Relaxed surfaces of Cu2As (P4/nmm)

Miller indices refer to the conventional cell with roughly a = 3.8 Å, c = 5.9 Å. A slab's termination, or an adsorbate's site, needn't be the most stable one. Unless it was free, the lattice is the bulk crystal's, which may come from another functional.

A (001) slab (4 As and 8 Cu atoms), relaxed in RPBE:
12
Lattice="3.8641 0 0 0 3.8641 0 0 0 23.743" pbc="T T F"
As 0 1.932 7.024
Cu 1.932 0 7.143
Cu 0 0 8.861
Cu 1.932 1.932 8.861
As 1.932 0 10.6
Cu 0 1.932 10.652
Cu 1.932 0 13.091
As 0 1.932 13.143
Cu 0 0 14.882
Cu 1.932 1.932 14.882
Cu 0 1.932 16.6
As 1.932 0 16.719

A (001) slab with H added as an adsorbate (16 As, 32 Cu and 1 H atoms), relaxed in RPBE with the first 24 atoms held:
49
Lattice="7.7283 0 0 0 7.7283 0 0 0 23.743" pbc="T T F"
As 0 1.932 5.774
As 3.864 1.932 5.774
As 0 5.796 5.774
As 3.864 5.796 5.774
Cu 1.932 0 5.893
Cu 5.796 0 5.893
Cu 1.932 3.864 5.893
Cu 5.796 3.864 5.893
Cu 0 0 7.611
Cu 3.864 0 7.611
Cu 1.932 1.932 7.611
Cu 5.796 1.932 7.611
Cu 0 3.864 7.611
Cu 3.864 3.864 7.611
Cu 1.932 5.796 7.611
Cu 5.796 5.796 7.611
As 1.932 0 9.35
As 5.796 0 9.35
Cu 0 1.932 9.402
Cu 3.864 1.932 9.402
As 1.932 3.864 9.35
As 5.796 3.864 9.35
Cu 0 5.796 9.402
Cu 3.864 5.796 9.402
Cu 1.841 3.532 11.739
Cu 5.89 3.533 11.74
As 0 1.822 11.906
As 0.001 5.782 11.884
As 3.865 5.814 11.888
Cu 1.965 7.608 11.911
Cu 5.765 7.606 11.913
As 3.866 1.654 11.988
Cu 3.865 3.766 13.219
Cu 1.924 5.546 13.517
Cu 5.807 5.543 13.516
Cu 0.003 0 13.578
Cu 0.003 3.793 13.551
Cu 1.987 1.858 13.837
Cu 5.746 1.858 13.837
Cu 3.864 7.665 13.946
Cu 3.867 5.341 15.214
Cu 0.002 5.845 15.327
Cu 3.867 2.738 15.414
H 3.873 6.953 15.444
Cu 0.005 2.257 15.604
As 1.749 4.025 15.62
As 5.986 4.024 15.618
As 1.329 0.213 15.744
As 6.409 0.216 15.744

A (001) slab with H added as an adsorbate (16 As, 32 Cu and 1 H atoms), relaxed in RPBE with the first 24 atoms held:
49
Lattice="7.7283 0 0 0 7.7283 0 0 0 23.743" pbc="T T F"
As 0 1.932 5.774
As 3.864 1.932 5.774
As 0 5.796 5.774
As 3.864 5.796 5.774
Cu 1.932 0 5.893
Cu 5.796 0 5.893
Cu 1.932 3.864 5.893
Cu 5.796 3.864 5.893
Cu 0 0 7.611
Cu 3.864 0 7.611
Cu 1.932 1.932 7.611
Cu 5.796 1.932 7.611
Cu 0 3.864 7.611
Cu 3.864 3.864 7.611
Cu 1.932 5.796 7.611
Cu 5.796 5.796 7.611
As 1.932 0 9.35
As 5.796 0 9.35
Cu 0 1.932 9.402
Cu 3.864 1.932 9.402
As 1.932 3.864 9.35
As 5.796 3.864 9.35
Cu 0 5.796 9.402
Cu 3.864 5.796 9.402
Cu 1.942 3.234 11.63
Cu 5.802 3.786 11.748
As 3.912 1.643 11.928
As 7.686 1.658 11.921
As 3.936 5.822 11.921
As 7.653 5.829 11.932
Cu 1.925 7.582 11.868
Cu 5.783 7.586 11.985
Cu 1.936 5.363 13.254
Cu 0.062 3.705 13.365
Cu 3.82 3.707 13.359
Cu 5.811 2.021 13.609
Cu 1.952 1.729 13.693
Cu 5.792 5.6 13.718
Cu 7.441 0.092 14.108
Cu 4.203 0.14 14.226
Cu 0.31 5.566 15.25
As 1.937 3.601 15.34
Cu 3.56 5.558 15.252
As 1.94 7.518 15.266
Cu 4.514 3.162 15.744
Cu 7.115 3.191 15.768
As 5.857 1.107 15.914
As 5.798 5.257 16.172
H 1.912 0.331 16.709

A (001) slab with H added as an adsorbate (16 As, 32 Cu and 1 H atoms), relaxed in RPBE with the first 24 atoms held:
49
Lattice="7.7283 0 0 0 7.7283 0 0 0 23.743" pbc="T T F"
As 0 1.932 5.774
As 3.864 1.932 5.774
As 0 5.796 5.774
As 3.864 5.796 5.774
Cu 1.932 0 5.893
Cu 5.796 0 5.893
Cu 1.932 3.864 5.893
Cu 5.796 3.864 5.893
Cu 0 0 7.611
Cu 3.864 0 7.611
Cu 1.932 1.932 7.611
Cu 5.796 1.932 7.611
Cu 0 3.864 7.611
Cu 3.864 3.864 7.611
Cu 1.932 5.796 7.611
Cu 5.796 5.796 7.611
As 1.932 0 9.35
As 5.796 0 9.35
Cu 0 1.932 9.402
Cu 3.864 1.932 9.402
As 1.932 3.864 9.35
As 5.796 3.864 9.35
Cu 0 5.796 9.402
Cu 3.864 5.796 9.402
Cu 1.826 3.682 11.802
Cu 5.817 3.741 11.843
Cu 5.602 7.715 11.812
As 0.008 1.795 11.923
As 3.882 1.973 11.914
As 7.646 5.641 11.853
As 3.763 5.857 11.889
Cu 1.914 7.704 11.864
Cu 1.836 5.664 13.504
Cu 5.68 5.735 13.548
Cu 7.594 7.565 13.483
Cu 3.819 3.905 13.579
Cu 3.836 0.092 13.721
Cu 1.983 1.923 13.714
Cu 7.688 3.656 13.682
Cu 5.805 1.861 13.761
Cu 7.607 5.652 15.257
Cu 3.737 5.871 15.333
Cu 0.121 1.548 15.356
As 5.717 3.906 15.443
Cu 3.887 2.212 15.484
As 1.852 4.063 15.461
As 5.932 7.543 15.452
As 2.277 0.245 15.792
H 3.272 1.217 16.73

A (001) slab with CO added as an adsorbate (16 As, 1 C, 32 Cu and 1 O atoms), relaxed in RPBE with the first 24 atoms held:
50
Lattice="7.7283 0 0 0 7.7283 0 0 0 23.743" pbc="T T F"
As 0 1.932 5.774
As 3.864 1.932 5.774
As 0 5.796 5.774
As 3.864 5.796 5.774
Cu 1.932 0 5.893
Cu 5.796 0 5.893
Cu 1.932 3.864 5.893
Cu 5.796 3.864 5.893
Cu 0 0 7.611
Cu 3.864 0 7.611
Cu 1.932 1.932 7.611
Cu 5.796 1.932 7.611
Cu 0 3.864 7.611
Cu 3.864 3.864 7.611
Cu 1.932 5.796 7.611
Cu 5.796 5.796 7.611
As 1.932 0 9.35
As 5.796 0 9.35
Cu 0 1.932 9.402
Cu 3.864 1.932 9.402
As 1.932 3.864 9.35
As 5.796 3.864 9.35
Cu 0 5.796 9.402
Cu 3.864 5.796 9.402
Cu 1.892 3.911 11.835
Cu 5.852 3.911 11.839
Cu 1.892 7.682 11.835
Cu 5.852 7.682 11.839
As 0.005 1.932 11.895
As 3.874 1.932 11.852
As 0.006 5.796 11.927
As 3.87 5.796 11.895
Cu 1.929 1.932 13.549
Cu 5.83 1.932 13.558
Cu 3.878 3.881 13.552
Cu 3.878 7.712 13.552
Cu 0.016 3.913 13.733
Cu 1.901 5.796 13.728
Cu 5.864 5.796 13.737
Cu 0.016 7.68 13.733
Cu 0.031 1.932 15.339
Cu 3.882 1.932 15.275
Cu 3.883 5.796 15.339
As 2.056 0.098 15.449
As 5.715 0.104 15.448
As 2.056 3.766 15.449
As 5.715 3.76 15.448
Cu 0.034 5.796 15.603
C 0.004 5.796 17.479
O 7.712 5.796 18.625

A (001) slab (16 As and 32 Cu atoms), relaxed in RPBE with the first 24 atoms held:
48
Lattice="7.7283 0 0 0 7.7283 0 0 0 23.743" pbc="T T F"
As 0 1.932 5.774
As 3.864 1.932 5.774
As 0 5.796 5.774
As 3.864 5.796 5.774
Cu 1.932 0 5.893
Cu 5.796 0 5.893
Cu 1.932 3.864 5.893
Cu 5.796 3.864 5.893
Cu 0 0 7.611
Cu 3.864 0 7.611
Cu 1.932 1.932 7.611
Cu 5.796 1.932 7.611
Cu 0 3.864 7.611
Cu 3.864 3.864 7.611
Cu 1.932 5.796 7.611
Cu 5.796 5.796 7.611
As 1.932 0 9.35
As 5.796 0 9.35
Cu 0 1.932 9.402
Cu 3.864 1.932 9.402
As 1.932 3.864 9.35
As 5.796 3.864 9.35
Cu 0 5.796 9.402
Cu 3.864 5.796 9.402
Cu 1.925 3.87 11.835
Cu 5.8 3.87 11.837
Cu 1.925 7.723 11.835
Cu 5.8 7.722 11.837
As 3.862 1.932 11.895
As 7.726 1.932 11.897
As 3.861 5.796 11.898
As 7.727 5.796 11.899
Cu 1.928 1.932 13.624
Cu 5.797 1.932 13.626
Cu 3.863 3.866 13.625
Cu 7.727 3.867 13.643
Cu 1.928 5.796 13.642
Cu 5.797 5.796 13.644
Cu 3.863 7.726 13.625
Cu 7.727 7.726 13.643
Cu 3.862 1.932 15.346
Cu 0 1.932 15.351
Cu 3.862 5.796 15.351
Cu 7.726 5.796 15.355
As 1.941 0.01 15.477
As 5.784 0.01 15.477
As 1.941 3.854 15.477
As 5.784 3.854 15.477
